Relaxed surfaces of SiRu2AlGe (P4/mmm)

Miller indices refer to the conventional cell with roughly a = 3.0 Å, c = 16.4 Å. A slab's termination, or an adsorbate's site, needn't be the most stable one. Unless it was free, the lattice is the bulk crystal's, which may come from another functional.

A (001) slab with H added as an adsorbate (Al10Ge10HRu20Si10), relaxed in r2SCAN with the first 25 atoms held:
51
Lattice="2.964 5.928 0 -5.928 2.964 0 0 0 28.3634" pbc="T T F"
Ge 0 0 5.955
Ge -2.964 2.964 5.955
Ge 0 2.964 5.955
Ge -2.964 5.928 5.955
Ge 0 5.928 5.955
Ru -1.482 1.482 7.362
Ru -4.446 4.446 7.362
Ru -1.482 4.446 7.362
Ru 1.482 4.446 7.362
Ru -1.482 7.41 7.362
Al 0 0 8.892
Al -2.964 2.964 8.892
Al 0 2.964 8.892
Al -2.964 5.928 8.892
Al 0 5.928 8.892
Ru -1.482 1.482 10.5
Ru -4.446 4.446 10.5
Ru -1.482 4.446 10.5
Ru 1.482 4.446 10.5
Ru -1.482 7.41 10.5
Si 0 0 11.759
Si -2.964 2.964 11.759
Si 0 2.964 11.759
Si -2.964 5.928 11.759
Si 0 5.928 11.759
Si 0 0 14.105
Si -2.961 2.965 14.104
Si -0.001 2.967 14.104
Si -2.963 5.925 14.104
Si -0.003 5.927 14.104
Ru -1.483 1.481 15.358
Ru -4.447 4.447 15.358
Ru -1.482 4.446 15.36
Ru 1.483 4.445 15.358
Ru -1.481 7.411 15.358
Al 0 0 16.953
Al -2.969 2.966 16.97
Al -0.002 2.959 16.97
Al -2.962 5.933 16.97
Al 0.005 5.926 16.97
Ru -1.478 1.476 18.521
Ru -4.452 4.442 18.521
Ru -1.482 4.446 18.496
Ru 1.488 4.45 18.521
Ru -1.486 7.416 18.521
Ge 0 0 19.887
Ge -2.975 2.973 19.911
Ge -0.009 2.953 19.911
Ge -2.955 5.939 19.911
Ge 0.011 5.919 19.911
H 0 0 21.419
